Relaxed surfaces of TeMg2Sb2Ba2 (R-3m)

Miller indices refer to the conventional cell with roughly a = 4.8 Å, c = 36.6 Å. A slab's termination, or an adsorbate's site, needn't be the most stable one. Unless it was free, the lattice is the bulk crystal's, which may come from another functional.

A (01-15) slab (8 Ba, 8 Mg, 8 Sb and 4 Te atoms), relaxed in r2SCAN+rVV10:
28
Lattice="4.8133 0 0 2.4067 14.1084 0 0 0 28.8873" pbc="T T F"
Mg 4.813 4.466 8.471
Sb 2.407 3.057 8.703
Ba 4.813 0.487 8.833
Te 4.813 12.123 8.863
Ba 2.407 9.624 9.143
Sb 4.813 7.063 9.38
Mg 2.407 5.672 10.237
Mg 2.407 2.469 11.551
Sb 4.813 1.005 12.281
Ba 4.813 12.516 12.35
Te 2.407 10.015 12.555
Ba 4.813 7.513 12.869
Sb 2.407 4.94 13.049
Mg 4.813 3.498 13.775
Mg 4.813 0.347 15.112
Sb 4.813 13.014 15.839
Ba 2.407 10.44 16.018
Te 4.813 7.939 16.332
Ba 2.407 5.438 16.537
Sb 4.813 2.84 16.607
Mg 2.407 1.376 17.337
Mg 4.813 12.281 18.65
Sb 2.407 10.891 19.507
Ba 4.813 8.33 19.744
Te 2.407 5.83 20.024
Ba 4.813 3.358 20.054
Sb 2.407 0.788 20.184
Mg 2.407 13.487 20.417

A (01-18) slab (8 Ba, 8 Mg, 8 Sb and 4 Te atoms), relaxed in r2SCAN+rVV10:
28
Lattice="4.8133 0 0 0 16.5633 0 0 0 26.6667" pbc="T T F"
Sb 0 5.996 7.996
Ba 2.407 8.495 8.244
Mg 2.407 4.722 8.575
Te 0 11.046 8.574
Ba 2.407 13.409 9.023
Mg 2.407 0.791 9.546
Sb 0 15.965 9.493
Sb 2.407 3.124 11.04
Mg 0 1.589 11.549
Ba 0 5.743 11.47
Te 2.407 8.214 11.74
Ba 0 10.653 12.029
Mg 0 14.781 12.147
Sb 2.407 13.216 12.522
Sb 0 0.328 14.144
Mg 2.407 15.326 14.52
Ba 2.407 2.891 14.638
Te 0 5.33 14.927
Mg 2.407 11.955 15.117
Ba 2.407 7.801 15.196
Sb 0 10.42 15.626
Mg 0 12.753 17.121
Sb 2.407 14.142 17.174
Ba 0 0.135 17.643
Te 2.407 2.498 18.093
Mg 0 8.822 18.092
Ba 0 5.049 18.423
Sb 2.407 7.548 18.671
